Relaxed structures from a DFT study of Ru on W's site at the 1/2⟨111⟩ 71° mixed dislocation in W (Im-3m)

They can include metastable forms and reference structures, such as a clean host or a free molecule. Learned potentials proposed many of the starting structures, and made any amorphous part.

The defect in the dipole's cell (RuW608), relaxed in PBEsol with the first 417 atoms held:
609
Lattice="37.532 0 -0.4553 1.2473 31.2353 0.4388 0 0 8.1959" pbc="T T T"
W 36.922 8.81 -0.157
W 33.022 10.916 -0.154
W 36.726 13.341 -0.213
W 25.342 1.913 -0.13
W 33.29 2.059 -0.055
W 29.279 4.149 -0.1
W 21.42 4.219 -0.142
W 37.208 4.397 -0.07
W 25.363 6.362 -0.116
W 33.159 6.452 -0.11
W 17.566 6.561 -0.118
W 29.231 8.595 -0.12
W 21.526 8.669 -0.101
W 25.385 10.83 -0.106
W 17.797 11.057 -0.054
W 21.614 13.177 -0.065
W 37.399 0.061 0.01
W 13.908 8.953 -0.039
W 6.756 9.249 0.12
W 10.371 11.446 0.058
W 6.653 13.708 0.131
W 2.994 11.273 0.212
W 22.564 31.059 0.244
W 3.523 6.744 0.343
W 3.838 2.419 0.469
W 7.911 0.322 0.568
W 7.907 4.784 0.565
W 15.943 0.062 0.672
W 20.04 2.066 0.737
W 11.978 2.424 0.666
W 35.546 11.012 0.735
W 27.98 1.911 0.811
W 24.043 4.155 0.781
W 31.907 4.207 0.823
W 16.131 4.413 0.751
W 27.957 6.356 0.797
W 20.171 6.474 0.792
W 35.771 6.537 0.798
W 12.288 6.76 0.789
W 24.091 8.611 0.802
W 31.803 8.641 0.783
W 16.423 8.842 0.838
W 27.934 10.818 0.79
W 20.313 10.959 0.836
W 35.968 2.169 0.872
W 12.826 11.303 0.92
W 16.62 13.393 0.892
W 16.709 17.959 0.935
W 9.076 9.259 1.008
W 9.16 13.718 0.997
W 12.926 15.843 0.955
W 9.161 18.182 1.005
W 5.337 20.39 1.029
W 12.977 20.359 0.983
W 16.852 22.491 0.982
W 9.16 22.655 1.008
W 13.052 24.835 1.013
W 5.264 24.85 1.003
W 17.036 26.93 1.043
W 9.16 27.111 1.008
W 5.193 29.272 0.968
W 13.122 29.267 1.047
W 5.451 11.428 1.072
W 1.678 13.475 1.123
W 5.385 15.907 1.051
W 1.912 8.925 1.174
W 2.36 4.516 1.311
W 6.277 6.861 1.318
W 2.561 0.18 1.399
W 6.558 2.53 1.437
W 37.383 29.07 1.386
W 10.575 0.283 1.526
W 14.682 2.297 1.61
W 10.719 4.663 1.593
W 22.698 1.971 1.667
W 30.627 1.967 1.747
W 26.66 4.128 1.707
W 18.784 4.309 1.671
W 34.549 4.293 1.742
W 22.768 6.404 1.702
W 30.556 6.389 1.712
W 14.949 6.658 1.708
W 26.66 8.584 1.707
W 18.968 8.748 1.732
W 34.368 8.715 1.682
W 30.483 10.849 1.685
W 22.843 10.88 1.731
W 11.452 9.096 1.848
W 15.3 11.17 1.795
W 19.111 13.28 1.779
W 15.421 15.735 1.838
W 7.911 11.514 1.931
W 11.654 13.638 1.864
W 7.902 15.95 1.929
W 11.69 18.141 1.892
W 15.507 20.279 1.878
W 7.886 20.421 1.924
W 4.017 22.598 1.932
W 11.729 22.629 1.912
W 15.649 24.765 1.923
W 7.863 24.883 1.917
W 3.912 27.032 1.891
W 11.777 27.084 1.933
W 7.839 29.327 1.903
W 4.376 9.074 2.019
W 4.16 13.613 1.998
W 4.102 18.114 1.963
W 15.78 29.173 1.978
W 19.877 31.177 2.043
W 0.517 11.131 2.072
W 0.861 6.637 2.158
W 35.952 31.177 2.249
W 5.245 0.282 2.342
W 1.129 2.289 2.257
W 5.096 4.655 2.27
W 9.261 2.533 2.429
W 13.256 0.18 2.469
W 17.369 2.176 2.541
W 9.531 6.867 2.54
W 36.726 13.341 2.519
W 25.342 1.913 2.602
W 29.279 4.149 2.632
W 21.42 4.219 2.59
W 13.451 4.529 2.555
W 25.363 6.362 2.616
W 33.159 6.452 2.622
W 17.566 6.561 2.614
W 29.231 8.595 2.612
W 21.526 8.669 2.631
W 36.922 8.81 2.575
W 25.385 10.83 2.626
W 33.022 10.916 2.578
W 37.399 0.061 2.742
W 33.29 2.059 2.677
W 37.208 4.397 2.662
W 13.908 8.953 2.693
W 17.797 11.057 2.678
W 21.614 13.177 2.667
W 14.137 13.515 2.74
W 17.91 15.619 2.723
W 10.371 11.446 2.79
W 10.42 15.925 2.807
W 14.206 18.062 2.78
W 6.628 18.173 2.849
W 18.023 20.182 2.768
W 10.435 20.409 2.82
W 6.588 22.644 2.835
W 14.294 22.57 2.815
W 18.254 24.677 2.832
W 2.66 24.786 2.824
W 10.456 24.877 2.831
W 6.541 27.09 2.815
W 2.529 29.18 2.769
W 10.478 29.326 2.844
W 6.756 9.249 2.852
W 2.994 11.273 2.944
W 6.653 13.708 2.863
W 2.88 15.809 2.904
W 2.798 20.323 2.869
W 14.401 27.02 2.856
W 18.451 29.062 2.905
W 22.564 31.059 2.976
W 3.523 6.744 3.075
W 3.838 2.419 3.201
W 7.911 0.322 3.3
W 7.907 4.784 3.297
W 15.943 0.062 3.404
W 11.978 2.424 3.398
W 27.98 1.911 3.543
W 20.04 2.066 3.469
W 24.043 4.155 3.513
W 16.131 4.413 3.483
W 27.957 6.356 3.529
W 20.171 6.474 3.524
W 35.771 6.537 3.53
W 12.288 6.76 3.521
W 24.091 8.611 3.534
W 31.803 8.641 3.515
W 27.934 10.818 3.522
W 35.546 11.012 3.467
W 35.968 2.169 3.604
W 31.907 4.207 3.555
W 16.423 8.842 3.57
W 20.313 10.959 3.568
W 16.62 13.393 3.624
W 9.076 9.259 3.741
W 12.826 11.303 3.652
W 9.16 13.718 3.729
W 12.926 15.843 3.687
W 16.709 17.959 3.667
W 9.161 18.182 3.737
W 12.977 20.359 3.715
W 16.852 22.491 3.714
W 9.16 22.655 3.74
W 13.052 24.835 3.745
W 5.264 24.85 3.735
W 9.16 27.111 3.74
W 5.193 29.272 3.7
W 5.451 11.428 3.804
W 5.385 15.907 3.783
W 5.337 20.39 3.761
W 17.036 26.93 3.775
W 13.122 29.267 3.779
W 1.912 8.925 3.906
W 1.678 13.475 3.855
W 2.36 4.516 4.043
W 6.277 6.861 4.05
W 2.561 0.18 4.131
W 37.383 29.07 4.118
W 6.558 2.53 4.169
W 10.576 0.283 4.258
W 14.682 2.297 4.342
W 10.719 4.663 4.325
W 22.698 1.971 4.399
W 26.66 4.128 4.439
W 18.784 4.309 4.403
W 22.768 6.404 4.434
W 30.556 6.389 4.444
W 14.949 6.658 4.44
W 26.66 8.584 4.439
W 34.368 8.715 4.414
W 30.483 10.849 4.417
W 30.627 1.967 4.479
W 34.549 4.293 4.474
W 18.968 8.748 4.464
W 22.843 10.88 4.463
W 15.3 11.17 4.526
W 19.111 13.28 4.511
W 11.452 9.096 4.58
W 11.655 13.638 4.596
W 15.421 15.735 4.57
W 11.69 18.141 4.624
W 15.507 20.279 4.61
W 11.729 22.629 4.644
W 7.863 24.883 4.649
W 3.912 27.032 4.623
W 7.839 29.327 4.635
W 7.911 11.514 4.663
W 4.16 13.613 4.73
W 7.902 15.95 4.661
W 4.102 18.114 4.695
W 7.886 20.421 4.656
W 4.017 22.598 4.664
W 15.649 24.765 4.655
W 11.777 27.084 4.665
W 15.78 29.173 4.71
W 4.376 9.074 4.751
W 0.517 11.131 4.804
W 19.877 31.177 4.775
W 0.861 6.637 4.89
W 1.129 2.289 4.989
W 5.096 4.655 5.002
W 35.952 31.177 4.981
W 5.245 0.282 5.074
W 13.256 0.18 5.201
W 9.261 2.533 5.161
W 25.342 1.913 5.334
W 17.369 2.176 5.273
W 21.42 4.219 5.322
W 13.451 4.529 5.287
W 25.363 6.362 5.348
W 17.566 6.561 5.346
W 9.53 6.866 5.272
W 29.231 8.595 5.344
W 36.922 8.81 5.307
W 33.022 10.916 5.31
W 36.726 13.341 5.251
W 33.29 2.059 5.409
W 29.279 4.149 5.364
W 37.207 4.397 5.394
W 33.159 6.452 5.354
W 21.526 8.669 5.363
W 13.908 8.953 5.425
W 25.385 10.83 5.358
W 17.797 11.057 5.41
W 21.614 13.177 5.399
W 37.399 0.061 5.474
W 10.371 11.446 5.522
W 14.137 13.515 5.472
W 17.91 15.619 5.455
W 10.42 15.925 5.539
W 14.206 18.062 5.511
W 18.023 20.182 5.5
W 14.294 22.57 5.547
W 6.541 27.09 5.547
W 2.529 29.18 5.501
W 6.756 9.249 5.584
W 6.653 13.708 5.595
W 2.88 15.809 5.636
W 6.628 18.173 5.581
W 2.798 20.323 5.601
W 10.435 20.409 5.552
W 6.588 22.644 5.567
W 18.254 24.677 5.564
W 2.66 24.786 5.556
W 10.456 24.877 5.563
W 14.401 27.02 5.588
W 18.451 29.062 5.637
W 10.478 29.326 5.576
W 2.994 11.273 5.676
W 22.564 31.059 5.708
W 3.523 6.744 5.807
W 3.838 2.419 5.933
W 7.911 0.322 6.032
W 7.907 4.784 6.029
W 15.943 0.062 6.136
W 11.978 2.424 6.13
W 20.04 2.066 6.201
W 24.043 4.155 6.245
W 16.131 4.413 6.215
W 31.803 8.641 6.246
W 35.546 11.012 6.199
W 27.98 1.911 6.275
W 35.968 2.169 6.336
W 31.907 4.207 6.287
W 27.957 6.356 6.261
W 20.171 6.474 6.256
W 35.771 6.537 6.262
W 12.288 6.76 6.253
W 24.091 8.611 6.266
W 16.423 8.842 6.302
W 27.934 10.818 6.254
W 20.313 10.959 6.3
W 12.826 11.303 6.384
W 16.62 13.393 6.356
W 12.926 15.843 6.419
W 16.709 17.959 6.399
W 12.977 20.359 6.447
W 16.852 22.491 6.446
W 5.193 29.272 6.432
W 9.076 9.26 6.472
W 5.451 11.428 6.536
W 9.16 13.718 6.46
W 5.385 15.907 6.515
W 9.161 18.182 6.469
W 5.337 20.39 6.493
W 9.16 22.655 6.472
W 13.052 24.835 6.477
W 5.264 24.85 6.467
W 17.036 26.93 6.507
W 9.16 27.111 6.472
W 13.122 29.267 6.511
W 1.912 8.925 6.638
W 1.678 13.475 6.587
W 2.36 4.516 6.775
W 6.277 6.861 6.782
W 2.561 0.18 6.863
W 6.558 2.53 6.901
W 37.383 29.07 6.85
W 10.575 0.283 6.99
W 22.698 1.971 7.132
W 14.682 2.297 7.074
W 18.784 4.309 7.135
W 10.719 4.663 7.057
W 34.368 8.715 7.146
W 30.483 10.849 7.149
W 30.627 1.967 7.211
W 26.66 4.128 7.171
W 34.549 4.293 7.206
W 22.768 6.404 7.166
W 30.556 6.389 7.176
W 14.949 6.658 7.172
W 26.66 8.584 7.171
W 18.968 8.748 7.196
W 22.843 10.88 7.195
W 19.111 13.28 7.243
W 11.452 9.096 7.312
W 15.3 11.17 7.259
W 11.654 13.638 7.328
W 15.421 15.735 7.302
W 15.507 20.279 7.342
W 7.911 11.514 7.395
W 7.902 15.95 7.393
W 4.102 18.114 7.427
W 11.69 18.141 7.356
W 7.886 20.421 7.388
W 4.017 22.598 7.396
W 11.729 22.629 7.376
W 15.649 24.765 7.387
W 7.863 24.883 7.381
W 3.912 27.032 7.355
W 11.777 27.084 7.397
W 15.78 29.173 7.442
W 7.839 29.327 7.367
W 4.376 9.074 7.483
W 0.517 11.131 7.536
W 4.16 13.613 7.462
W 19.877 31.177 7.507
W 0.861 6.637 7.622
W 1.129 2.289 7.721
W 5.096 4.655 7.734
W 35.952 31.177 7.713
W 5.245 0.282 7.806
W 13.256 0.18 7.933
W 9.261 2.532 7.893
W 17.369 2.176 8.005
W 13.451 4.529 8.019
W 9.531 6.866 8.004
W 14.137 13.515 8.204
W 17.91 15.619 8.187
W 14.206 18.062 8.244
W 18.023 20.182 8.232
W 2.529 29.18 8.234
W 10.42 15.925 8.271
W 6.628 18.173 8.313
W 2.798 20.323 8.333
W 10.435 20.409 8.284
W 6.588 22.644 8.299
W 14.294 22.57 8.279
W 18.254 24.677 8.296
W 2.66 24.786 8.288
W 10.456 24.877 8.295
W 14.401 27.02 8.32
W 6.541 27.09 8.279
W 10.478 29.326 8.308
W 2.88 15.809 8.368
W 18.451 29.062 8.369
W 29.191 13.066 -0.134
W 26.246 24.381 0.164
W 22.364 26.712 0.158
W 26.555 28.707 0.279
W 30.698 26.56 0.428
W 30.572 30.953 0.369
W 34.686 28.946 0.455
W 35.304 20.107 0.645
W 34.951 24.603 0.555
W 35.433 15.554 0.69
W 31.662 17.625 0.717
W 31.439 22.168 0.707
W 24.131 13.101 0.823
W 31.717 13.124 0.752
W 27.919 15.29 0.788
W 27.917 19.719 0.797
W 20.401 15.506 0.877
W 24.171 17.611 0.851
W 20.526 20.072 0.921
W 24.389 22.153 0.87
W 1.45 22.524 1.033
W 20.869 24.58 1.006
W 1.269 26.945 0.972
W 1.591 18.018 1.079
W 25.09 26.582 1.116
W 21.136 28.944 1.104
W 25.244 30.957 1.186
W 29.255 28.702 1.269
W 33.256 31.057 1.314
W 29.504 24.329 1.351
W 33.446 26.715 1.398
W 37.806 20.228 1.525
W 33.904 22.314 1.544
W 37.578 24.702 1.461
W 34.23 13.22 1.636
W 37.921 15.684 1.57
W 34.144 17.762 1.592
W 30.375 19.809 1.638
W 26.658 13.058 1.711
W 30.436 15.331 1.665
W 26.66 17.521 1.723
W 26.778 21.99 1.688
W 22.895 15.399 1.76
W 19.203 17.848 1.822
W 23.005 19.943 1.796
W 19.401 22.396 1.877
W 23.523 24.481 1.925
W 19.687 26.826 1.962
W 23.839 28.817 2.046
W 27.904 26.444 2.133
W 27.909 30.914 2.143
W 31.973 28.813 2.239
W 36.139 26.84 2.329
W 36.426 22.43 2.418
W 32.282 24.494 2.369
W 32.941 15.427 2.542
W 36.627 17.897 2.473
W 32.828 19.964 2.505
W 29.191 13.065 2.597
W 25.401 15.319 2.642
W 29.169 17.532 2.586
W 29.084 21.973 2.596
W 21.689 17.73 2.708
W 25.462 19.806 2.658
W 21.92 22.289 2.757
W 26.273 24.368 2.891
W 22.365 26.711 2.891
W 26.557 28.706 3.01
W 30.572 30.954 3.101
W 30.703 26.568 3.16
W 34.686 28.945 3.187
W 34.953 24.601 3.288
W 35.433 15.554 3.422
W 31.661 17.627 3.449
W 35.304 20.108 3.377
W 31.446 22.157 3.436
W 31.717 13.125 3.484
W 27.918 15.29 3.521
W 27.918 19.73 3.521
W 24.13 13.101 3.555
W 20.401 15.507 3.609
W 24.171 17.609 3.586
W 24.387 22.151 3.6
W 20.526 20.073 3.653
W 20.87 24.581 3.738
W 1.269 26.945 3.704
W 1.591 18.018 3.811
W 1.451 22.524 3.765
W 25.097 26.577 3.845
W 21.136 28.944 3.835
W 25.244 30.957 3.918
W 29.257 28.703 4.003
W 33.256 31.055 4.047
W 29.513 24.373 4.099
W 33.449 26.717 4.132
W 37.577 24.702 4.193
W 37.921 15.685 4.302
W 34.144 17.76 4.324
W 37.805 20.227 4.256
W 33.903 22.312 4.28
W 26.659 13.059 4.442
W 34.229 13.22 4.368
W 30.437 15.329 4.395
W 30.374 19.806 4.38
W 26.768 21.984 4.438
W 22.896 15.4 4.492
W 26.664 17.53 4.456
W 23.005 19.946 4.53
W 19.203 17.848 4.554
W 19.402 22.397 4.61
W 23.529 24.479 4.657
W 19.688 26.826 4.694
W 23.839 28.817 4.777
W 27.899 26.457 4.864
W 27.909 30.915 4.875
W 31.972 28.81 4.972
W 36.429 22.429 5.15
W 32.283 24.488 5.101
W 36.139 26.84 5.061
W 36.627 17.897 5.205
W 32.827 19.964 5.239
W 29.191 13.066 5.33
W 32.941 15.429 5.275
W 29.169 17.535 5.321
W 29.082 21.987 5.33
W 25.401 15.317 5.374
W 21.688 17.73 5.44
W 25.462 19.81 5.396
W 21.928 22.291 5.489
W 26.284 24.375 5.626
W 22.366 26.712 5.621
W 26.556 28.707 5.742
W 30.573 30.954 5.833
W 30.709 26.568 5.902
W 34.686 28.946 5.919
W 34.95 24.601 6.02
W 35.303 20.107 6.109
W 31.718 13.123 6.216
W 35.434 15.553 6.154
W 31.667 17.617 6.181
W 31.439 22.157 6.185
W 24.13 13.1 6.287
W 27.919 15.291 6.252
W 20.401 15.506 6.34
W 24.171 17.61 6.317
W 27.918 19.731 6.26
W 24.406 22.158 6.344
W 20.527 20.074 6.384
W 1.269 26.945 6.436
W 1.591 18.018 6.543
W 1.451 22.524 6.497
W 20.87 24.581 6.47
W 25.094 26.581 6.576
W 21.136 28.944 6.567
W 29.256 28.704 6.734
W 25.244 30.958 6.65
W 29.462 24.364 6.819
W 33.255 31.054 6.778
W 37.578 24.702 6.925
W 33.447 26.715 6.864
W 37.921 15.684 7.034
W 37.806 20.227 6.989
W 33.907 22.312 7.01
W 34.229 13.222 7.1
W 30.435 15.33 7.128
W 34.144 17.763 7.058
W 30.376 19.808 7.107
W 26.659 13.058 7.174
W 22.896 15.4 7.224
W 26.663 17.527 7.187
W 26.81 22.02 7.185
W 19.203 17.848 7.286
W 23.006 19.946 7.261
W 19.403 22.396 7.341
W 23.522 24.483 7.386
W 19.688 26.826 7.426
W 23.839 28.818 7.51
W 27.895 26.447 7.6
W 27.908 30.916 7.606
W 31.974 28.814 7.705
W 32.273 24.48 7.834
W 36.139 26.841 7.793
W 36.628 17.897 7.937
W 36.429 22.429 7.882
W 32.942 15.426 8.007
W 32.825 19.967 7.971
W 25.401 15.317 8.106
W 29.17 17.532 8.05
W 25.469 19.814 8.121
Ru 29.1 21.924 8.056
W 21.688 17.73 8.171
W 21.922 22.289 8.22
